Relaxed structures from a DFT study of one Ar atom in phosphosilicate glass with one P to eight Si (modelled as Si32P4O74)

They can include metastable forms, forms that only their symmetry keeps from distorting, and reference structures, such as a clean host or a free molecule. Many lattices were held, and may come from another functional. Learned potentials proposed many of the starting structures, and made any amorphous part.

A cell of the film (74 O, 4 P and 32 Si atoms), relaxed in r2SCAN+rVV10:
110
Lattice="11.4814 -0.0971 -0.2241 -0.0976 11.6864 0.1578 -0.2229 0.1594 11.5289" pbc="T T T"
O 10.41 3.471 -0.136
Si 5.228 1.027 -0.028
O 9.045 8.355 0.022
Si 3.526 8.198 0.229
O 7.819 3.57 0.318
Si 11.269 2.223 0.38
O 10.258 0.945 0.525
Si 9.215 4.382 0.467
O 8.336 10.877 0.871
O 2.178 0.163 1.047
P 5.903 7.11 1.099
O 3.103 9.442 1.132
O 1.544 4.868 1.216
O 4.333 7.127 1.186
O 6.506 8.437 1.177
O 0.369 8.284 1.366
O 5.511 1.036 1.567
O 10.608 10.441 1.616
P 9.522 11.556 1.657
O 9.517 4.774 1.988
O 0.423 2.714 2.068
Si 2.605 10.614 2.107
O 6.397 6.184 2.239
P 1.469 3.884 2.28
O 2.789 3.072 2.54
Si 0.029 9.367 2.503
O 9.24 0.402 2.797
O 5.27 3.955 2.865
Si 5.096 0.445 3.02
O 1.391 10.067 3.017
O 3.802 11.061 3.063
Si 6.218 5.118 3.464
O 10.728 8.567 3.464
Si 4.05 3.161 3.572
Si 9.24 4.84 3.573
O 1.057 4.475 3.673
O 4.548 1.677 3.93
O 7.675 4.576 3.852
O 6.207 11.374 3.908
O 9.638 6.292 4.138
O 10.143 3.709 4.288
Si 10.613 7.472 4.633
O 5.516 5.728 4.797
Si 0.232 3.728 4.875
O 3.579 4.004 4.863
O 0.779 2.208 4.972
O 3.097 6.676 5.136
O 8.022 9.871 5.174
O 0.55 6.964 5.293
Si 7.012 11.13 5.266
Si 4.069 5.433 5.49
O 7.776 0.829 5.573
O 10.007 8.242 5.902
O 1.922 9.025 5.897
O 10.339 0.917 5.986
Si 1.934 7.409 6.003
Si 0.444 1.282 6.271
O 0.479 4.435 6.309
O 1.153 11.588 6.292
Si 8.648 8.959 6.363
O 6.018 10.745 6.514
Si 8.906 1.371 6.57
O 3.609 10.905 6.671
O 8.744 2.96 6.775
O 7.617 7.783 6.796
Si 2.068 10.358 6.776
O 4.012 5.192 7.091
O 4.674 8.637 7.121
P 4.825 10.085 7.234
O 0.805 2.192 7.592
O 2.076 6.902 7.55
O 9.025 9.899 7.606
O 8.434 5.376 7.677
Si 0.554 3.798 7.818
O 8.804 0.706 8.056
Si 8.988 3.909 8.066
Si 7.717 6.78 8.055
Si 2.914 5.666 8.214
O 10.603 3.944 8.346
O 1.75 9.985 8.317
O 1.815 4.502 8.561
Si 9.491 11.041 8.631
O 11.092 11.289 8.576
O 6.261 6.528 8.687
O 4.962 10.618 8.698
O 8.641 7.541 9.138
O 8.128 3.312 9.317
O 3.813 6.009 9.533
Si 0.934 10.753 9.477
O 1.997 0.214 9.91
Si 5.396 5.848 9.853
O 5.757 4.285 9.968
O 9.188 10.642 10.14
Si 5.207 10.13 10.233
Si 6.939 3.286 10.425
O 10.902 7.262 10.404
O 6.772 9.817 10.363
Si 9.299 7.302 10.578
O 4.267 8.853 10.553
O 6.218 1.859 10.67
O 0.523 9.753 10.662
O 8.82 5.875 11.122
Si 2.098 1.173 11.202
O 3.558 1.89 11.192
O 0.812 2.169 11.153
O 1.994 7.644 11.166
Si 8.158 9.945 11.163
O 4.78 11.333 11.201
O 5.904 6.495 11.285
Si 0.523 8.281 11.335

A cell of the film with one added Ar (1 Ar, 74 O, 4 P and 32 Si atoms), relaxed in r2SCAN+rVV10:
111
Lattice="11.5251 -0.2075 0.1174 -0.204 11.3472 0.2688 0.1155 0.2684 11.8634" pbc="T T T"
O 8.946 0.095 0.323
Si 1.585 0.415 0.285
O 1.075 5.921 0.29
Si 7.194 7.142 0.375
P 7.593 0.791 0.749
O 9.682 3.152 0.811
O 7.872 5.937 1.204
O 1.599 10.313 1.239
O 2.051 1.601 1.283
Si 3.128 2.817 1.263
O 7.306 8.493 1.291
O 6.457 10.978 1.46
O 2.463 4.211 1.748
Si 1.9 5.713 1.653
O 3.098 6.808 1.71
O 4.8 8.943 1.941
O 7.995 1.521 2.097
Si 6.32 9.483 2.113
Si 9.112 2.722 2.241
O 4.292 2.496 2.354
O 0.059 8.48 2.52
Si 1.223 9.601 2.632
Si 8.364 5.629 2.703
Si 3.729 7.954 2.659
O 0.845 5.946 2.841
O 8.455 4.018 2.925
O 9.785 6.337 2.898
O 10.307 2.142 3.15
O 2.539 8.883 3.239
Si 11.247 6.835 3.321
O 0.777 10.786 3.634
O 6.672 9.682 3.675
O 7.278 6.114 3.815
Si 4.657 2.827 3.892
O 4.442 7.213 3.895
O 5.414 4.243 4.009
O 5.659 1.723 4.494
O 0.884 2.905 4.492
Si 10.891 2.096 4.648
O 3.298 2.753 4.81
Si 6.464 5.148 4.85
O 11.288 6.94 4.918
O 11.006 0.556 5.155
Si 0.435 10.969 5.187
Si 6.648 9.66 5.294
P 2.021 3.357 5.483
Si 4.704 7.316 5.479
O 9.982 3.023 5.604
O 7.558 4.308 5.679
O 2.079 4.786 5.722
O 1.933 0.106 5.775
O 5.555 8.618 5.828
O 8.134 9.218 5.751
O 0.015 9.557 5.828
Si 6.281 1.259 5.914
O 5.576 6.021 5.891
O 6.217 11.016 6.047
O 7.784 1.793 6.187
O 3.268 7.525 6.2
Si 8.549 3.209 6.33
Si 11.341 7.778 6.262
O 1.77 2.478 6.78
O 9.912 7.686 7.001
O 5.327 1.829 7.103
O 0.997 7.374 7.069
Si 1.771 0.885 7.187
Si 8.816 8.871 7.169
P 2.481 7.261 7.512
O 9.467 10.247 7.738
O 0.387 0.41 7.9
O 8.835 3.655 7.854
O 2.952 0.538 8.197
O 2.886 6.078 8.247
O 7.728 8.35 8.214
O 2.694 8.588 8.357
Si 5.221 2.421 8.622
O 7.51 5.782 8.675
Si 10.62 10.484 8.828
O 3.896 3.325 8.912
O 6.507 3.313 8.928
Si 7.819 4.233 8.988
O 11.223 8.969 9.098
Si 7.246 7.256 9.267
O 5.648 7.466 9.442
O 5.015 1.168 9.636
Si 3.631 0.351 9.659
O 0.586 7.027 9.805
Si 2.885 8.859 9.959
O 3.812 10.146 10.142
O 2 4.623 10.241
Ar 6.948 10.502 10.16
O 10.037 10.967 10.231
Si 3.536 4.13 10.271
P 0.098 8.439 10.317
O 10.124 2.145 10.45
O 8.48 4.197 10.449
O 4.613 5.293 10.515
O 1.437 9.199 10.641
O 11 4.635 10.721
Si 0.846 5.644 10.686
Si 4.85 6.851 10.709
O 7.923 7.48 10.736
O 2.548 0.774 10.775
O 3.44 7.617 10.788
Si 10.282 0.698 11.14
Si 9.83 3.608 11.073
O 10.65 8.233 11.509
O 7.145 1.95 11.613
O 3.751 3.204 11.602
O 0.126 0.847 11.853
O 5.726 7.084 12.048

A cell of the film with one added Ar (1 Ar, 74 O, 4 P and 32 Si atoms), relaxed in r2SCAN+rVV10:
111
Lattice="11.5251 -0.2075 0.1174 -0.204 11.3472 0.2688 0.1155 0.2684 11.8634" pbc="T T T"
O 8.947 0.122 0.267
Si 1.608 0.361 0.254
O 1.052 5.937 0.323
Si 7.178 7.134 0.429
P 7.589 0.783 0.723
O 9.705 3.167 0.809
O 7.864 5.911 1.22
O 1.623 10.278 1.247
O 2.009 1.578 1.252
Si 3.092 2.788 1.261
O 7.286 8.457 1.382
O 6.496 10.951 1.478
Si 1.884 5.689 1.677
O 3.094 6.771 1.734
O 2.427 4.18 1.751
O 4.773 8.93 1.89
O 7.999 1.534 2.057
Si 6.279 9.474 2.148
Si 9.13 2.717 2.232
O 4.257 2.462 2.351
O 0.12 8.446 2.547
Si 8.377 5.617 2.717
Si 3.744 7.931 2.654
Si 1.269 9.581 2.652
O 8.487 4.008 2.939
O 0.841 5.906 2.878
O 9.79 6.349 2.888
O 10.311 2.113 3.145
Ar 9.411 10.163 3.161
Si 11.257 6.814 3.342
O 2.577 8.862 3.268
O 6.501 9.673 3.736
O 0.858 10.779 3.653
O 7.289 6.094 3.83
Si 4.646 2.813 3.878
O 4.493 7.215 3.885
O 5.403 4.233 3.978
O 5.659 1.718 4.484
O 0.877 2.92 4.493
Si 10.897 2.081 4.646
O 3.293 2.744 4.803
Si 6.451 5.124 4.84
O 11.258 6.916 4.939
O 11.051 0.547 5.156
Si 0.48 10.958 5.197
Si 6.532 9.65 5.355
P 2.023 3.357 5.48
Si 4.671 7.28 5.483
O 9.965 2.987 5.601
O 7.531 4.267 5.669
O 2.092 4.785 5.717
O 8.022 9.2 5.792
O 0.041 9.54 5.815
Si 6.25 1.267 5.923
O 5.562 5.993 5.886
O 5.461 8.598 5.919
O 6.123 11.016 6.101
O 1.758 11.439 6.075
O 7.769 1.76 6.2
O 3.2 7.433 6.15
Si 8.532 3.181 6.327
Si 11.315 7.774 6.271
O 1.774 2.481 6.777
O 9.872 7.711 6.986
O 5.306 1.903 7.085
O 0.954 7.358 7.096
Si 1.791 0.893 7.203
Si 8.787 8.903 7.177
P 2.45 7.221 7.494
O 9.501 10.284 7.647
O 8.82 3.657 7.845
O 0.403 0.433 7.918
O 2.975 0.557 8.21
O 2.85 6.049 8.248
O 7.768 8.45 8.323
O 2.724 8.56 8.306
Si 5.223 2.459 8.618
O 7.599 5.842 8.71
Si 10.603 10.515 8.789
O 3.872 3.312 8.939
O 6.477 3.404 8.909
Si 7.829 4.266 8.984
O 11.204 9.004 9.097
Si 7.284 7.302 9.322
O 5.678 7.459 9.468
Si 3.707 0.337 9.642
O 5.088 1.164 9.596
O 0.6 7.082 9.838
Si 2.932 8.863 9.901
O 3.901 10.125 10.06
O 9.926 11.013 10.145
Si 3.516 4.135 10.288
O 1.985 4.649 10.275
P 0.135 8.512 10.319
O 8.479 4.163 10.449
O 10.205 2.177 10.454
O 4.602 5.292 10.52
O 1.492 9.27 10.565
O 10.979 4.702 10.713
Si 0.84 5.687 10.706
Si 4.854 6.846 10.72
O 2.652 0.721 10.799
O 7.929 7.532 10.804
O 3.448 7.627 10.771
Si 10.288 0.698 11.087
Si 9.853 3.628 11.07
O 10.726 8.354 11.545
O 7.092 1.911 11.59
O 3.734 3.2 11.61
O 0.157 0.739 11.746
O 5.717 7.067 12.071

A cell of the film with one added Ar (1 Ar, 74 O, 4 P and 32 Si atoms), relaxed in r2SCAN+rVV10:
111
Lattice="11.5251 -0.2075 0.1174 -0.204 11.3472 0.2688 0.1155 0.2684 11.8634" pbc="T T T"
O 9.002 0.113 0.34
Si 1.626 0.36 0.261
O 1.092 5.956 0.326
Si 7.197 7.097 0.427
P 7.618 0.757 0.745
O 9.622 3.173 0.834
Si 3.107 2.793 1.23
O 7.885 5.888 1.241
O 1.592 10.26 1.237
O 2.054 1.556 1.271
O 7.294 8.427 1.369
O 6.51 10.922 1.455
Si 1.905 5.69 1.685
O 3.122 6.763 1.74
O 2.433 4.171 1.758
O 4.785 8.936 1.925
O 7.979 1.5 2.1
Si 6.308 9.453 2.146
O 4.332 2.474 2.255
Si 9.092 2.702 2.262
O 0.042 8.465 2.6
Si 1.221 9.578 2.647
Si 3.735 7.938 2.665
Si 8.36 5.59 2.751
O 0.853 5.931 2.876
O 8.439 3.981 2.981
O 9.782 6.299 2.95
O 10.313 2.128 3.142
O 2.535 8.851 3.247
Si 11.245 6.804 3.375
O 0.815 10.801 3.623
O 6.603 9.668 3.72
Si 4.658 2.776 3.807
O 7.257 6.071 3.847
O 4.478 7.225 3.898
O 5.355 4.217 3.975
O 5.674 1.698 4.437
O 0.842 2.992 4.526
Si 10.883 2.108 4.649
O 3.256 2.602 4.649
Si 6.406 5.094 4.844
O 11.28 6.871 4.979
O 11.048 0.576 5.153
Si 0.444 10.963 5.172
Si 6.581 9.648 5.342
P 2.095 3.312 5.421
Si 4.689 7.276 5.489
O 9.913 2.985 5.59
O 7.469 4.218 5.673
O 2.324 4.725 5.653
O -0.046 9.549 5.746
O 8.08 9.263 5.806
Si 6.223 1.245 5.892
O 5.524 5.957 5.896
O 5.558 8.55 5.897
O 6.069 10.991 6.074
O 1.733 11.376 6.072
O 7.75 1.702 6.174
O 3.235 7.504 6.169
Si 8.479 3.136 6.318
Si 11.31 7.792 6.271
O 1.866 2.438 6.723
O 5.286 1.92 7.045
O 9.884 7.721 7.02
O 0.994 7.488 7.101
Si 1.811 0.863 7.186
Si 8.81 8.929 7.201
P 2.479 7.295 7.506
O 9.515 10.306 7.686
O 8.736 3.579 7.846
Ar 11.514 4.496 7.808
O 0.412 0.472 7.922
O 2.983 0.505 8.203
O 2.839 6.097 8.239
O 7.775 8.462 8.332
O 2.782 8.608 8.337
Si 5.176 2.487 8.579
O 7.624 5.844 8.673
Si 10.621 10.553 8.817
O 3.806 3.316 8.894
O 6.397 3.463 8.905
Si 7.788 4.262 8.973
O 11.232 9.048 9.123
Si 7.304 7.293 9.314
O 5.698 7.441 9.47
Si 3.718 0.341 9.643
O 5.077 1.2 9.57
O 0.58 7.101 9.853
Si 2.971 8.884 9.938
O 3.942 10.142 10.107
Si 3.46 4.149 10.242
O 1.927 4.663 10.24
O 9.943 11.051 10.171
P 0.152 8.541 10.34
O 8.445 4.167 10.435
O 10.196 2.208 10.49
O 4.559 5.291 10.482
O 1.522 9.273 10.587
Si 0.809 5.708 10.727
Si 4.866 6.828 10.716
O 2.661 0.719 10.799
O 10.927 4.754 10.825
O 7.951 7.491 10.802
O 3.479 7.639 10.794
Si 10.304 0.728 11.12
Si 9.804 3.651 11.102
O 7.156 1.885 11.591
O 3.677 3.212 11.56
O 10.749 8.398 11.57
O 0.185 0.788 11.752
O 5.739 7.012 12.066

A cell of the film with one added Ar (1 Ar, 74 O, 4 P and 32 Si atoms), relaxed in r2SCAN+rVV10:
111
Lattice="11.5251 -0.2075 0.1174 -0.204 11.3472 0.2688 0.1155 0.2684 11.8634" pbc="T T T"
Si 1.644 0.36 0.239
O 9.014 0.055 0.312
O 1.069 5.942 0.289
Si 7.192 7.096 0.367
P 7.63 0.721 0.685
O 9.653 3.163 0.803
Si 3.135 2.797 1.246
O 7.857 5.869 1.17
O 1.569 10.247 1.194
O 2.148 1.506 1.273
O 7.317 8.424 1.304
O 6.49 10.903 1.382
Si 1.904 5.669 1.637
O 2.34 4.126 1.71
O 3.196 6.656 1.674
O 4.8 8.884 1.896
O 7.979 1.471 2.037
Si 6.32 9.431 2.084
Si 9.075 2.686 2.216
O 4.34 2.623 2.328
O -0.038 8.457 2.502
Si 3.74 7.867 2.6
Si 1.176 9.525 2.577
Si 8.367 5.568 2.666
O 9.832 6.191 2.805
O 8.378 3.956 2.913
O 0.909 5.979 2.856
O 10.28 2.123 3.125
O 2.461 8.707 3.117
Si 11.231 6.792 3.296
O 6.674 9.66 3.64
O 0.793 10.715 3.606
O 7.341 6.137 3.794
Ar 3.837 11.174 3.76
Si 4.694 2.946 3.871
O 4.467 7.22 3.878
O 5.376 4.394 4.025
O 0.901 2.855 4.446
O 5.783 1.923 4.468
Si 10.894 2.078 4.613
O 3.327 2.771 4.769
Si 6.5 5.223 4.852
O 11.187 6.898 4.896
O 11.004 0.53 5.103
Si 0.423 10.93 5.149
Si 6.614 9.703 5.258
P 2.027 3.336 5.439
Si 4.704 7.366 5.46
O 10.012 3.031 5.574
O 7.572 4.333 5.662
O 2.043 4.765 5.68
O 5.454 8.736 5.802
O 8.069 9.211 5.759
O -0.016 9.521 5.783
Si 6.325 1.343 5.875
O 5.67 6.145 5.901
O 6.229 11.107 5.936
O 1.709 11.408 6.023
O 7.828 1.825 6.219
O 3.243 7.478 6.152
Si 11.289 7.749 6.232
Si 8.586 3.248 6.312
O 1.802 2.449 6.734
O 0.965 7.35 7.021
O 9.867 7.689 6.992
O 5.335 1.875 7.052
Si 1.79 0.86 7.158
Si 8.794 8.897 7.162
P 2.451 7.223 7.462
O 9.494 10.271 7.67
O 8.876 3.714 7.831
O 0.408 0.417 7.891
O 2.981 0.516 8.159
O 2.842 6.037 8.198
O 7.734 8.442 8.269
O 2.689 8.549 8.301
Si 5.249 2.428 8.586
O 7.548 5.829 8.656
Si 10.621 10.496 8.788
O 3.9 3.288 8.909
O 6.518 3.358 8.871
Si 7.838 4.271 8.957
O 11.217 8.979 9.07
Si 7.258 7.293 9.267
O 5.656 7.473 9.429
Si 3.704 0.314 9.6
O 5.091 1.131 9.558
O 0.59 7.041 9.797
Si 2.912 8.84 9.895
O 3.88 10.101 10.05
Si 3.534 4.121 10.25
O 2.001 4.634 10.241
O 9.999 10.988 10.172
P 0.12 8.467 10.29
O 8.479 4.2 10.427
O 10.145 2.157 10.451
O 4.621 5.281 10.456
O 1.472 9.224 10.571
O 10.995 4.652 10.725
Si 0.846 5.658 10.683
Si 4.851 6.834 10.68
O 7.932 7.492 10.739
O 2.656 0.714 10.76
O 3.437 7.598 10.75
Si 10.318 0.694 11.101
Si 9.826 3.617 11.064
O 7.202 1.853 11.515
O 10.695 8.291 11.502
O 3.754 3.208 11.587
O 0.2 0.842 11.751
O 5.726 7.048 12.022

A cell of the film with one added Ar (1 Ar, 74 O, 4 P and 32 Si atoms), relaxed in r2SCAN+rVV10:
111
Lattice="11.5251 -0.2075 0.1174 -0.204 11.3472 0.2688 0.1155 0.2684 11.8634" pbc="T T T"
O -0.01 0.568 0.018
O 8.926 0.097 0.34
Si 1.567 0.411 0.306
O 1.057 5.924 0.308
Si 7.173 7.142 0.397
P 7.572 0.792 0.766
O 9.662 3.158 0.833
O 7.85 5.939 1.227
O 2.032 1.599 1.303
Si 3.106 2.817 1.279
O 7.284 8.494 1.309
O 1.589 10.309 1.26
O 6.437 10.977 1.477
Si 1.879 5.712 1.672
O 3.079 6.806 1.731
O 2.441 4.21 1.766
O 4.779 8.942 1.961
O 7.972 1.523 2.113
Si 6.298 9.484 2.133
Si 9.09 2.723 2.261
O 4.275 2.498 2.366
O 0.041 8.48 2.539
Si 8.344 5.63 2.727
Si 3.711 7.952 2.681
Si 1.207 9.599 2.652
O 8.435 4.019 2.948
O 0.823 5.945 2.859
O 9.764 6.34 2.919
O 10.284 2.14 3.17
Si 11.227 6.836 3.341
O 2.519 8.878 3.263
O 6.651 9.683 3.695
O 0.761 10.786 3.651
O 7.259 6.112 3.841
Si 4.637 2.826 3.905
O 4.426 7.211 3.915
O 5.396 4.241 4.027
O 5.637 1.72 4.51
O 0.86 2.91 4.51
Si 10.87 2.096 4.668
O 3.276 2.752 4.818
Si 6.444 5.144 4.872
O 11.27 6.94 4.938
O 10.989 0.556 5.172
Si 0.419 10.97 5.204
Si 6.628 9.659 5.314
P 2.003 3.36 5.496
Si 4.686 7.312 5.498
O 9.959 3.018 5.626
O 7.536 4.304 5.703
O 2.066 4.788 5.734
O 1.916 0.109 5.792
O 5.541 8.611 5.848
O 8.115 9.221 5.77
O 0 9.558 5.845
Si 6.256 1.257 5.932
O 5.552 6.014 5.914
O 6.19 11.014 6.066
O 7.76 1.788 6.208
O 3.249 7.525 6.219
Si 11.324 7.779 6.281
Si 8.527 3.203 6.353
O 1.754 2.482 6.794
O 9.894 7.689 7.019
O 5.301 1.831 7.12
O 0.979 7.375 7.089
Si 1.752 0.889 7.203
Si 8.798 8.873 7.187
P 2.463 7.262 7.531
O 9.447 10.249 7.756
O 0.365 0.418 7.911
O 8.815 3.647 7.878
O 2.929 0.54 8.216
O 7.712 8.347 8.232
O 2.869 6.08 8.266
O 2.677 8.59 8.375
Si 5.196 2.425 8.637
O 7.496 5.781 8.7
Si 10.601 10.491 8.843
O 3.872 3.33 8.925
O 6.482 3.317 8.943
Si 7.799 4.23 9.009
O 11.207 8.977 9.115
Si 7.229 7.256 9.288
O 5.631 7.466 9.461
Si 3.61 0.353 9.677
O 4.99 1.176 9.655
O 0.568 7.034 9.824
Si 2.868 8.863 9.978
Ar 6.955 10.546 10.118
O 3.797 10.149 10.158
O 10.023 10.975 10.247
Si 3.51 4.134 10.285
O 1.974 4.627 10.255
P 0.08 8.448 10.334
O 10.119 2.149 10.476
O 8.458 4.189 10.471
O 4.588 5.295 10.533
O 10.974 4.647 10.742
Si 0.824 5.65 10.704
Si 4.83 6.851 10.727
O 1.421 9.205 10.659
O 2.526 0.772 10.794
O 7.904 7.483 10.758
O 3.422 7.621 10.808
Si 9.812 3.611 11.095
Si 10.267 0.699 11.162
O 10.632 8.243 11.526
O 7.122 1.949 11.629
O 3.723 3.206 11.615
O 5.706 7.083 12.067

A cell of the film (74 O, 4 P and 32 Si atoms), relaxed in r2SCAN+rVV10:
110
Lattice="11.5251 -0.2075 0.1174 -0.204 11.3472 0.2688 0.1155 0.2684 11.8634" pbc="T T T"
O 8.991 0.082 0.346
Si 1.616 0.384 0.261
O 1.057 5.919 0.308
Si 7.179 7.137 0.401
P 7.619 0.768 0.725
O 9.691 3.164 0.813
O 7.856 5.914 1.202
O 2.019 1.597 1.261
Si 3.099 2.81 1.276
O 7.294 8.468 1.339
O 1.601 10.297 1.254
O 6.479 10.958 1.439
Si 1.888 5.711 1.667
O 3.095 6.8 1.707
O 2.435 4.203 1.767
O 4.785 8.952 1.934
O 7.982 1.528 2.067
Si 6.306 9.483 2.127
Si 9.112 2.715 2.235
O 4.258 2.479 2.37
O 0.043 8.494 2.566
Si 8.362 5.616 2.701
Si 3.725 7.951 2.653
Si 1.222 9.601 2.653
O 8.459 4.007 2.93
O 0.847 5.963 2.862
O 9.782 6.332 2.873
O 10.297 2.119 3.149
Si 11.231 6.835 3.336
O 2.534 8.867 3.25
O 6.635 9.702 3.691
O 0.803 10.799 3.652
O 7.276 6.104 3.812
Si 4.645 2.821 3.899
O 4.454 7.21 3.881
O 5.4 4.241 4.005
O 5.662 1.723 4.492
O 0.882 2.876 4.498
Si 10.884 2.079 4.649
O 3.297 2.744 4.831
Si 6.455 5.143 4.844
O 11.229 6.907 4.936
O 10.997 0.541 5.163
Si 0.433 10.959 5.202
Si 6.612 9.663 5.311
P 2.011 3.342 5.493
Si 4.687 7.309 5.469
O 9.978 3.018 5.598
O 7.546 4.301 5.673
O 2.054 4.773 5.723
O 5.509 8.626 5.838
O 8.091 9.198 5.766
O 0.01 9.532 5.807
Si 6.279 1.268 5.918
O 5.573 6.024 5.886
O 6.198 11.021 6.068
O 1.713 11.434 6.083
O 7.786 1.791 6.192
O 3.235 7.486 6.169
Si 8.546 3.211 6.326
Si 11.311 7.762 6.269
O 1.768 2.469 6.796
O 9.885 7.693 7.019
O 5.329 1.867 7.094
O 0.973 7.36 7.072
Si 1.777 0.88 7.219
Si 8.804 8.893 7.178
P 2.463 7.237 7.493
O 9.5 10.271 7.68
O 8.835 3.677 7.845
O 0.398 0.423 7.954
O 2.973 0.537 8.214
O 2.869 6.056 8.23
O 7.74 8.438 8.284
O 2.701 8.568 8.326
Si 5.244 2.429 8.625
O 7.562 5.833 8.691
Si 10.602 10.497 8.822
O 3.895 3.288 8.947
O 6.5 3.371 8.913
Si 7.831 4.268 8.983
O 11.204 8.985 9.113
Si 7.264 7.3 9.295
O 5.66 7.472 9.453
Si 3.705 0.325 9.649
O 5.096 1.135 9.602
O 0.592 7.049 9.825
Si 2.913 8.85 9.923
O 3.879 10.111 10.09
O 9.928 10.977 10.187
Si 3.54 4.125 10.287
O 2.01 4.64 10.257
P 0.121 8.471 10.327
O 8.488 4.197 10.446
O 10.144 2.148 10.461
O 4.628 5.285 10.5
O 1.473 9.232 10.601
O 11.004 4.644 10.71
Si 0.848 5.656 10.694
Si 4.852 6.842 10.707
O 2.662 0.734 10.808
O 7.922 7.525 10.772
O 3.435 7.6 10.767
Si 10.285 0.683 11.113
Si 9.839 3.612 11.072
O 10.704 8.288 11.547
O 7.189 1.895 11.552
O 3.752 3.216 11.627
O 0.174 0.781 11.739
O 5.714 7.079 12.055

A cell of the film (74 O, 4 P and 32 Si atoms), relaxed in r2SCAN+rVV10:
110
Lattice="11.5615 0.1275 0.0346 0.1273 11.7925 -0.2104 0.0342 -0.2102 11.7808" pbc="T T T"
O 4.924 10.506 0.232
O 9.998 3.509 0.343
O 9.374 8.39 0.271
O 1.756 10.68 0.877
O 3.66 3.757 1.297
O 10.984 6.597 1.276
O 1.526 5.279 1.52
Si 9.762 7.651 1.65
O 5.712 8.21 1.57
Si 5.059 9.7 1.599
Si 9.818 3.483 1.939
Si 3.031 5.005 2.139
O 3.886 6.372 2.052
O 8.578 6.754 2.243
O 8.375 4.115 2.274
P 0.229 5.656 2.321
O 3.614 9.48 2.285
Si 2.208 10.272 2.364
O 6.009 10.725 2.443
O 9.944 2.004 2.539
O 11.029 4.411 2.514
O 6.292 5.74 2.619
Si 5.277 6.999 2.586
O 10.198 8.668 2.781
O 10.612 11.251 2.836
Si 7.854 5.501 2.941
O 1.047 9.386 3.015
O 2.51 11.573 3.261
Si 11.063 9.815 3.457
O 0.417 6.333 3.594
Si 10.365 0.932 3.68
O 2.844 4.686 3.692
O 8.112 10.129 3.763
P 6.807 10.775 3.771
O 5.236 7.653 4.077
O 0.263 1.184 4.209
O 2.692 2.222 4.226
O 6.704 0.526 4.276
Si 1.836 0.889 4.483
O 8.134 5.38 4.525
Si 2.385 3.676 4.849
O 5.814 10.171 4.821
O 9.26 0.982 4.871
O 10.991 9.903 5.074
O 7.478 2.913 5.19
Si 7.739 1.328 5.26
O 0.845 3.755 5.32
Si 5.605 8.618 5.318
Si 8.319 4.237 5.667
O 9.873 3.826 5.779
O 1.854 9.118 5.794
O 2.033 0.492 6.039
O 3.292 3.973 6.149
O 2.925 6.608 6.147
O 6.924 8.1 6.079
Si 0.392 9.604 6.327
O 4.395 8.74 6.36
Si 11.294 3.469 6.461
Si 2.901 8.174 6.576
O 7.284 0.753 6.744
O 11.498 1.933 6.941
O 7.695 4.844 7.023
Si 3.547 5.34 6.953
O 5.142 5.47 7.113
O 0.429 10.982 7.197
Si 1.001 0.654 7.293
O 11.459 8.56 7.337
O 9.117 7.572 7.427
Si 7.58 8.018 7.551
O 11.516 4.367 7.774
O 8.787 2.369 7.913
Si 6.506 5.392 7.96
P 7.783 1.33 8.115
O 2.516 8.268 8.128
Si 10.414 7.886 8.33
O 7.511 9.431 8.301
O 2.843 5.279 8.39
O 6.83 6.898 8.451
O 1.839 1.068 8.621
O 8.174 0.074 8.932
O 6.51 1.872 8.88
O 10.963 6.552 9.017
Si 11.243 4.99 9.211
O 6.34 4.474 9.278
Si 7.555 10.582 9.411
O 10.104 8.879 9.553
Si 2.647 8.432 9.707
O 6.037 10.947 9.748
O 9.94 4.305 9.927
Si 2.439 5.436 9.934
Si 6.551 3.07 10.019
O 4.136 9.018 9.966
O 0.984 4.739 10.13
O 3.598 11.59 10.078
Si 2.251 0.851 10.172
O 10.16 1.74 10.181
O 1.511 9.427 10.267
O 2.438 6.986 10.39
Si 4.673 10.467 10.441
P 9.577 2.972 10.672
O 7.997 3.026 10.778
O 3.558 4.701 10.813
O 8.345 10.228 10.775
O 0.978 0.22 10.939
O 2.774 2.2 10.903
Si 9.717 9.394 11.024
O 5.367 2.815 11.085
Si 0.916 10.52 11.308
Si 3.847 3.265 11.479
O 10.922 10.3 11.607
